Relaxed structures: AgHg2GaSe4

In AgHg2GaSe4, one Hg atom in 8 was replaced by In, Tl or Bi. All runs used one cell of 32 atoms, in which the atoms and the lattice relaxed.

AgHg2GaSe4 (I-42m), relaxed in N12 (VASP):
{"group": "I-42m", "cell": {"a": 6.07, "c": 11.74}, "sites": [["Ag", "2a", 0, 0, 0], ["Ga", "2b", 0, 0, 0.5], ["Hg", "4d", 0, 0.5, 0.25], ["Se", "8i", 0.2349, 0.2349, 0.3853]]}

In substituting for Hg in AgHg2GaSe4 (I-42m), 1 in 8, relaxed in r2SCAN (VASP):
{"group": "I-4", "cell": {"a": 8.648, "c": 23.517}, "sites": [["Ag", "8g", 0.2474, 0.2478, 0.6247], ["Ga", "8g", 0.2466, 0.7487, 0.626], ["Hg", "2a", 0, 0, 0], ["Hg", "2c", 0, 0.5, 0.25], ["Hg", "2d", 0, 0.5, 0.75], ["Hg", "4e", 0, 0, 0.2465], ["Hg", "4f", 0, 0.5, 0.5047], ["In", "2b", 0, 0, 0.5], ["Se", "8g", 0.0148, 0.7525, 0.6834], ["Se", "8g", 0.0156, 0.2477, 0.9314], ["Se", "8g", 0.0159, 0.746, 0.1806], ["Se", "8g", 0.0175, 0.248, 0.4345]]}

In substituting for Hg in AgHg2GaSe4 (I-42m), 1 in 8, relaxed in PBEsol (VASP):
{"group": "I-4", "cell": {"a": 8.542, "c": 23.543}, "sites": [["Ag", "8g", 0.247, 0.248, 0.6246], ["Ga", "8g", 0.2475, 0.7482, 0.6261], ["Hg", "2a", 0, 0, 0], ["Hg", "2c", 0, 0.5, 0.25], ["Hg", "2d", 0, 0.5, 0.75], ["Hg", "4e", 0, 0, 0.247], ["Hg", "4f", 0, 0.5, 0.504], ["In", "2b", 0, 0, 0.5], ["Se", "8g", 0.0118, 0.7465, 0.1809], ["Se", "8g", 0.0119, 0.7523, 0.6834], ["Se", "8g", 0.0123, 0.2478, 0.9315], ["Se", "8g", 0.0142, 0.2497, 0.4339]]}

In substituting for Hg in AgHg2GaSe4 (I-42m), 1 in 8, relaxed in N12 (VASP):
{"group": "I-4", "cell": {"a": 8.604, "c": 23.564}, "sites": [["Ag", "8g", 0.2483, 0.7513, 0.3754], ["Ga", "8g", 0.2457, 0.7489, 0.6261], ["Hg", "2a", 0, 0, 0], ["Hg", "2c", 0, 0.5, 0.25], ["Hg", "2d", 0, 0.5, 0.75], ["Hg", "4e", 0, 0, 0.2468], ["Hg", "4f", 0, 0.5, 0.5043], ["In", "2b", 0, 0, 0.5], ["Se", "8g", 0.0131, 0.7523, 0.6833], ["Se", "8g", 0.0153, 0.248, 0.9314], ["Se", "8g", 0.0161, 0.7462, 0.1806], ["Se", "8g", 0.0166, 0.2477, 0.4344]]}

Tl substituting for Hg in AgHg2GaSe4 (I-42m), 1 in 8, relaxed in r2SCAN (VASP):
{"group": "I-4", "cell": {"a": 8.647, "c": 23.617}, "sites": [["Ag", "8g", 0.2491, 0.7501, 0.3747], ["Ga", "8g", 0.2438, 0.7535, 0.1268], ["Hg", "2a", 0, 0, 0], ["Hg", "2c", 0, 0.5, 0.25], ["Hg", "2d", 0, 0.5, 0.75], ["Hg", "4e", 0, 0, 0.2533], ["Hg", "4f", 0, 0.5, 0.5026], ["Se", "8g", 0.0123, 0.7537, 0.1847], ["Se", "8g", 0.0151, 0.2479, 0.9319], ["Se", "8g", 0.018, 0.7473, 0.6813], ["Se", "8g", 0.0186, 0.2627, 0.4293], ["Tl", "2b", 0, 0, 0.5]]}

Tl substituting for Hg in AgHg2GaSe4 (I-42m), 1 in 8, relaxed in PBEsol (VASP):
{"group": "I-4", "cell": {"a": 8.543, "c": 23.628}, "sites": [["Ag", "8g", 0.249, 0.2494, 0.625], ["Ga", "8g", 0.2443, 0.7533, 0.127], ["Hg", "2a", 0, 0, 0], ["Hg", "2c", 0, 0.5, 0.25], ["Hg", "2d", 0, 0.5, 0.75], ["Hg", "4e", 0, 0, 0.2525], ["Hg", "4f", 0, 0.5, 0.5025], ["Se", "8g", 0.0084, 0.7529, 0.1843], ["Se", "8g", 0.0122, 0.248, 0.9319], ["Se", "8g", 0.0145, 0.7478, 0.6816], ["Se", "8g", 0.0153, 0.2619, 0.4296], ["Tl", "2b", 0, 0, 0.5]]}

Tl substituting for Hg in AgHg2GaSe4 (I-42m), 1 in 8, relaxed in N12 (VASP):
{"group": "I-4", "cell": {"a": 8.609, "c": 23.659}, "sites": [["Ag", "8g", 0.2491, 0.7494, 0.8746], ["Ga", "8g", 0.245, 0.7519, 0.1267], ["Hg", "2a", 0, 0, 0], ["Hg", "2c", 0, 0.5, 0.25], ["Hg", "2d", 0, 0.5, 0.75], ["Hg", "4e", 0, 0, 0.252], ["Hg", "4f", 0, 0.5, 0.5021], ["Se", "8g", 0.0121, 0.7525, 0.1841], ["Se", "8g", 0.0157, 0.2484, 0.9319], ["Se", "8g", 0.0163, 0.2615, 0.4294], ["Se", "8g", 0.0172, 0.7483, 0.6817], ["Tl", "2b", 0, 0, 0.5]]}

Bi substituting for Hg in AgHg2GaSe4 (I-42m), 1 in 8, relaxed in r2SCAN (VASP):
{"group": "I-4", "cell": {"a": 8.68, "c": 23.718}, "sites": [["Ag", "8g", 0.2476, 0.7484, 0.8744], ["Bi", "2b", 0, 0, 0.5], ["Ga", "8g", 0.2458, 0.2467, 0.872], ["Hg", "2a", 0, 0, 0], ["Hg", "2c", 0, 0.5, 0.25], ["Hg", "2d", 0, 0.5, 0.75], ["Hg", "4e", 0, 0, 0.2509], ["Hg", "4f", 0, 0.5, 0.5065], ["Se", "8g", 0.0131, 0.7512, 0.1834], ["Se", "8g", 0.0168, 0.2457, 0.9312], ["Se", "8g", 0.017, 0.7498, 0.6824], ["Se", "8g", 0.0177, 0.2641, 0.4294]]}

Bi substituting for Hg in AgHg2GaSe4 (I-42m), 1 in 8, relaxed in PBEsol (VASP):
{"group": "I-4", "cell": {"a": 8.569, "c": 23.745}, "sites": [["Ag", "8g", 0.2473, 0.2521, 0.6254], ["Bi", "2b", 0, 0, 0.5], ["Ga", "8g", 0.2451, 0.2467, 0.8719], ["Hg", "2a", 0, 0, 0], ["Hg", "2c", 0, 0.5, 0.25], ["Hg", "2d", 0, 0.5, 0.75], ["Hg", "4e", 0, 0, 0.2506], ["Hg", "4f", 0, 0.5, 0.5056], ["Se", "8g", 0.009, 0.7511, 0.1833], ["Se", "8g", 0.0133, 0.2458, 0.9314], ["Se", "8g", 0.0138, 0.7499, 0.6826], ["Se", "8g", 0.0146, 0.2652, 0.429]]}

Bi substituting for Hg in AgHg2GaSe4 (I-42m), 1 in 8, relaxed in N12 (VASP):
{"group": "I-4", "cell": {"a": 8.639, "c": 23.755}, "sites": [["Ag", "8g", 0.2479, 0.749, 0.8744], ["Bi", "2b", 0, 0, 0.5], ["Ga", "8g", 0.2456, 0.2486, 0.8719], ["Hg", "2a", 0, 0, 0], ["Hg", "2c", 0, 0.5, 0.25], ["Hg", "2d", 0, 0.5, 0.75], ["Hg", "4e", 0, 0, 0.2502], ["Hg", "4f", 0, 0.5, 0.506], ["Se", "8g", 0.0134, 0.7506, 0.1831], ["Se", "8g", 0.0151, 0.7502, 0.6827], ["Se", "8g", 0.016, 0.2461, 0.9311], ["Se", "8g", 0.0174, 0.263, 0.4295]]}
